Relaxed structures from a DFT study of interstitial H near the interface of GeO2 on Ge(001)

They can include metastable forms and reference structures, such as a clean host or a free molecule. Learned potentials proposed many of the starting structures, and made any amorphous part.

A periodic cell (Ge248H13O126, charge -1), relaxed in HSE06:
387
Lattice="11.3532 11.3532 0 -11.3532 11.3532 0 0.4811 -0.3806 28.5721" pbc="T T T"
H -7.026 9.339 0.072
H 4.316 9.281 0.059
O -6.336 16.189 0.121
O 4.992 16.209 0.131
O 5.88 11.761 0.527
O -5.534 11.924 0.543
O -2.777 8.248 0.812
O -8.201 14.187 0.841
O 3.15 14.181 0.838
O -2.776 19.611 0.804
H -0.198 5.43 1.02
H -0.205 16.813 1.044
Ge 2.005 7.429 1.308
Ge -1.597 9.483 1.344
Ge -4.147 12.719 1.317
Ge 7.204 12.679 1.281
Ge 2.048 18.793 1.305
Ge -1.581 20.834 1.317
Ge 1.95 13.014 1.446
Ge -1.175 4.365 1.524
Ge -7.484 9.187 1.506
Ge 3.841 9.17 1.492
Ge -9.377 13.004 1.46
Ge -7.077 15.388 1.51
Ge 4.265 15.385 1.516
Ge -1.178 15.745 1.548
Ge -3.925 18.48 1.598
Ge -3.903 7.121 1.656
Ge 0.177 8.386 2.682
Ge -8.302 11.181 2.736
Ge -2.761 11.198 2.671
Ge 3.026 11.176 2.709
Ge 8.61 11.195 2.654
Ge 0.196 19.743 2.662
Ge 0.167 2.748 2.751
Ge 2.931 5.635 2.754
Ge 5.724 8.357 2.844
Ge -5.454 14.134 2.832
Ge 0.159 14.114 2.758
Ge 5.894 14.104 2.798
Ge 2.934 16.991 2.763
Ge -5.617 8.363 2.867
Ge -2.624 5.587 3.018
Ge -2.655 16.966 3.009
Ge -1.292 12.62 4.094
Ge 10.068 12.615 4.089
Ge 1.535 4.193 4.192
Ge -9.842 9.875 4.155
Ge -4.174 9.865 4.185
Ge 1.504 9.876 4.155
Ge 7.177 9.862 4.158
Ge -6.866 12.608 4.176
Ge 4.473 12.597 4.152
Ge 1.534 15.551 4.196
Ge -4.111 4.14 4.284
Ge 4.389 6.912 4.272
Ge -1.156 7.029 4.276
Ge -4.111 15.521 4.312
Ge 4.395 18.262 4.276
Ge -1.162 18.397 4.256
Ge -8.346 14.079 5.539
Ge 3.007 14.074 5.529
Ge -2.657 2.684 5.594
Ge -2.69 8.449 5.577
Ge 2.948 8.421 5.582
Ge 0.096 11.254 5.597
Ge -2.656 14.045 5.604
Ge -2.693 19.812 5.567
Ge 2.952 19.77 5.583
Ge 0.1 22.605 5.596
Ge 0.189 5.575 5.694
Ge 5.839 11.246 5.657
Ge -5.508 11.251 5.679
Ge -5.555 16.898 5.711
Ge 0.177 16.935 5.683
Ge 5.808 16.879 5.69
Ge -1.268 4.129 7.03
Ge -4.098 7.002 6.999
Ge -6.966 9.812 7.024
Ge -1.301 9.842 7.046
Ge 4.387 9.817 7.018
Ge 10.047 9.847 7.04
Ge -9.799 12.682 6.968
Ge 1.557 12.682 6.965
Ge 7.271 12.66 7.05
Ge -1.264 15.487 7.035
Ge -4.096 18.376 7.008
Ge 1.594 7.003 7.077
Ge -4.075 12.663 7.065
Ge 4.387 15.449 7.052
Ge -6.973 15.457 7.067
Ge 1.591 18.354 7.069
Ge 0.161 2.724 8.443
Ge -2.702 5.573 8.415
Ge -5.522 8.394 8.436
Ge 5.826 8.412 8.444
Ge -8.394 11.255 8.399
Ge 2.96 11.259 8.4
Ge 0.168 14.075 8.444
Ge -2.701 16.931 8.414
Ge 0.124 19.761 8.443
Ge 2.992 5.561 8.49
Ge 0.128 8.409 8.456
Ge -2.686 11.246 8.503
Ge 8.659 11.252 8.494
Ge -5.522 14.065 8.467
Ge 5.83 14.061 8.462
Ge 2.998 16.905 8.473
Ge -4.112 4.169 9.844
Ge -9.79 9.831 9.829
Ge 1.574 9.833 9.838
Ge -6.979 12.646 9.842
Ge 4.373 12.653 9.848
Ge -4.113 15.532 9.845
Ge -1.25 1.317 9.885
Ge 1.555 4.134 9.89
Ge -6.923 6.975 9.875
Ge -1.3 6.973 9.86
Ge 4.433 6.984 9.884
Ge -4.124 9.805 9.885
Ge 7.219 9.833 9.89
Ge -1.241 12.668 9.89
Ge 1.572 15.485 9.884
Ge -1.295 18.331 9.855
Ge -2.676 14.134 11.249
Ge 0.17 -0.132 11.278
Ge 2.993 2.712 11.299
Ge -2.676 2.779 11.26
Ge 5.823 5.546 11.307
Ge 0.119 5.565 11.28
Ge -8.36 8.424 11.254
Ge -2.697 8.389 11.313
Ge 3.002 8.433 11.269
Ge 8.638 8.392 11.287
Ge -5.593 11.213 11.259
Ge 0.182 11.224 11.29
Ge 5.752 11.238 11.285
Ge 2.995 14.065 11.318
Ge 0.133 16.911 11.263
Ge 5.826 16.898 11.303
Ge -4.176 12.711 12.549
Ge 1.574 6.992 12.632
Ge 7.174 12.737 12.587
Ge 1.565 18.348 12.631
Ge 1.605 1.245 12.712
Ge 4.388 4.138 12.734
Ge -1.265 4.154 12.743
Ge -4.135 6.965 12.729
Ge 7.212 6.986 12.716
Ge -1.221 9.798 12.704
Ge 10.101 9.8 12.675
Ge 1.605 12.606 12.739
Ge -1.256 15.514 12.722
Ge 4.399 15.504 12.745
Ge -6.994 9.823 12.75
Ge 4.371 9.832 12.776
Ge -2.735 11.317 13.888
Ge 8.589 11.293 13.9
Ge 0.205 2.678 14.089
Ge 2.947 5.608 14.095
Ge -5.595 8.368 14.146
Ge 0.256 8.382 14.142
Ge -5.543 14.018 14.097
Ge 0.184 14.04 14.098
Ge -2.698 16.944 14.111
Ge 2.938 16.96 14.102
Ge 0.193 19.721 14.109
Ge -2.687 5.598 14.161
Ge 5.747 8.352 14.167
Ge 5.826 14.073 14.155
Ge -8.389 11.212 14.262
Ge 2.973 11.226 14.287
Ge -4.058 9.859 15.305
Ge 7.269 9.856 15.345
Ge -1.333 12.618 15.398
Ge 10.03 12.596 15.353
Ge -4.185 15.534 15.427
Ge 1.617 4.106 15.5
Ge -1.18 6.97 15.547
Ge 1.578 15.491 15.51
Ge -1.236 18.334 15.535
Ge -4.117 4.173 15.563
Ge 4.368 6.89 15.634
Ge -6.884 12.595 15.639
Ge 4.233 18.401 15.63
Ge 4.481 12.626 15.656
Ge 1.507 21.111 15.693
Ge 1.598 9.744 15.772
Ge -2.183 8.96 16.549
Ge 9.109 8.929 16.635
Ge -0.445 10.78 16.708
Ge 10.868 10.778 16.72
Ge -2.53 14.291 16.718
Ge -2.431 2.878 16.775
Ge 3.34 3.036 16.934
Ge -0.02 5.261 16.875
Ge -5.36 11.122 16.883
Ge 5.994 11.158 16.921
Ge 3.299 14.408 16.923
Ge -0.08 16.643 16.879
Ge 5.622 16.836 16.873
Ge 5.818 5.441 17.017
O -1.357 15.49 17.234
O -1.305 4.12 17.274
Ge 3.049 8.317 17.305
Ge 2.878 19.762 17.303
O 4.609 4.13 17.402
O 4.497 15.6 17.476
H -4.483 11.975 17.8
H 6.913 12.036 17.772
H 0.557 5.626 18.225
O -4.996 6.43 18.189
O 8.335 8.624 18.218
O -2.915 8.817 18.166
H 0.459 17.006 18.245
O -0.522 11.501 18.346
O 11.029 11.607 18.293
O 8.486 13.508 18.337
O -3.069 13.678 18.298
Ge -6.692 9.738 18.391
O 2.516 13.883 18.422
O 2.6 2.623 18.49
Ge 4.709 9.791 18.492
O 2.113 7.391 18.58
O 1.978 18.787 18.564
H 5.769 6.396 18.802
O -7.389 11.112 19.263
O 3.885 11.168 19.262
O -0.664 7.479 19.352
O -0.775 18.903 19.526
O -5.86 8.745 19.61
O 6.917 15.354 19.614
O 5.437 6.48 19.745
Ge -4.982 7.248 19.734
Ge -2.129 8.409 19.66
O 1.13 9.693 19.651
O -4.34 15.69 19.749
O 1.106 21.068 19.726
Ge 0.977 7.964 19.786
Ge 8.368 14.383 19.833
Ge -3.03 14.526 19.816
Ge 0.902 19.345 19.844
Ge -2.225 19.881 19.761
O 5.656 9.166 19.86
Ge -0.221 10.775 19.89
Ge 11.168 10.878 19.857
Ge 2.822 3.151 20.139
O -1.517 3.904 20.134
Ge 2.709 14.368 20.082
O -1.475 15.255 20.083
O 4.01 15.509 20.216
O 9.679 10.086 20.334
O 4.019 4.397 20.355
O -3.385 7.502 20.433
O -1.592 9.852 20.493
O 1.324 3.89 20.642
O 1.298 15.221 20.607
Ge 5.629 15.8 20.725
Ge 6.2 7.753 20.77
O 7.955 7.856 20.845
Ge -5.676 16.08 20.837
Ge 4.018 11.633 20.922
Ge -7.284 11.65 20.906
O 0.321 0.745 20.959
O -5.659 6.171 20.95
O 0.288 12.017 20.963
O 2.967 12.997 21.12
O -8.251 13.075 21.099
O -3.27 13.377 21.104
O 8.108 13.29 21.166
Ge -0.262 3.897 21.34
O -5.628 12.003 21.324
O 5.654 12.079 21.34
Ge -0.278 15.223 21.334
O 1.247 7.563 21.468
O 1.247 18.886 21.491
O 6.178 6.128 21.893
O -7.808 10.322 21.903
O 3.555 10.288 21.93
O -0.463 5.412 22.14
Ge -4.733 13.313 22.052
Ge 6.638 13.291 22.104
O -5.498 14.855 22.114
O 5.963 14.9 22.182
O -0.444 16.714 22.181
O 5.636 8.337 22.446
Ge 0.026 1.089 22.64
O -0.567 2.72 22.582
O -5.658 8.453 22.573
Ge 0.017 12.4 22.639
O -0.561 14.035 22.568
Ge 0.419 6.745 22.784
Ge 0.435 18.054 22.81
Ge 4.468 9.497 23.173
Ge -6.905 9.554 23.17
O -1.126 11.268 23.248
O 10.236 11.291 23.225
Ge 6.15 6.748 23.62
O -0.916 7.573 23.603
O -0.898 18.858 23.647
O 1.413 1.023 23.691
O 3.487 2.928 23.742
O -3.646 6.443 23.683
Ge -5.228 7.207 23.745
O 1.424 12.336 23.67
O -4.314 12.914 23.689
O 7.027 12.897 23.739
O 3.513 14.235 23.678
O 1.676 6.316 23.92
O -3.558 17.476 23.911
O 1.738 17.634 23.901
O 4.572 5.996 24.034
O 4.685 17.535 23.951
H 3.873 3.752 24.057
O 3.309 8.592 24.08
O -8.098 8.665 24.083
H 3.977 14.977 24.076
O 5.175 10.733 24.152
O -6.276 10.849 24.156
Ge 3.21 18.338 24.544
Ge 2.154 2.288 24.639
Ge -2.12 6.733 24.587
Ge 3.181 6.926 24.588
O -3.384 10.411 24.557
O 8.033 10.391 24.582
Ge -4.742 11.509 24.604
Ge 6.667 11.464 24.64
Ge 2.192 13.593 24.602
Ge -2.055 17.997 24.675
O 0.994 3.557 24.91
O 6.113 8.036 24.868
Ge -1.783 11.091 24.86
Ge 9.65 11.052 24.858
O 1.051 14.86 24.923
O -1.313 5.266 25.101
O -5.302 8.244 25.161
O -1.167 16.612 25.244
H -1.794 12.386 25.646
O -0.817 21.103 25.576
O -0.931 9.804 25.651
H 9.649 12.325 25.682
Ge -0.125 4.33 25.977
O -2.629 7.614 26.018
O 2.863 12.865 26.034
O -2.61 18.982 26.025
O -8.578 12.902 26.089
Ge 0.001 15.63 26.06
O 3.054 6.778 26.321
Ge 7.042 7.914 26.331
O -4.87 12.043 26.266
O 6.45 12.003 26.282
O 3.122 18.126 26.278
Ge -4.259 8.015 26.52
O -9.621 10.18 26.503
O 1.67 10.23 26.473
O -0.99 3.036 26.788
Ge 0.163 9.482 26.934
O -0.888 14.351 26.866
Ge 0.214 20.781 26.915
O 0.445 7.771 26.981
O 0.5 19.07 26.99
O 6.368 6.519 27.131
Ge -8.673 11.502 27.095
Ge 2.654 11.515 27.089
O 0.835 5.138 27.203
O -4.961 6.621 27.287
O 6.748 9.344 27.282
O 1.007 16.428 27.253
O -7.114 10.791 27.421
Ge 1.811 17.987 27.45
Ge 1.71 6.65 27.459
O -4.439 9.462 27.476
O 4.187 10.779 27.471
Ge 5.926 10.877 27.496
Ge -5.38 10.954 27.516
O -3.261 4.345 27.674
O -3.228 15.674 27.653
Ge -2.01 3.231 28.208
Ge -1.976 14.583 28.231
Ge -4.418 5.424 28.439
Ge -4.412 16.767 28.36
O -0.52 21.269 28.426
O -0.509 9.945 28.481
O -9.535 11.955 28.542
O 1.779 12.019 28.508
O 8.605 13.013 28.522
O -2.708 13.014 28.565
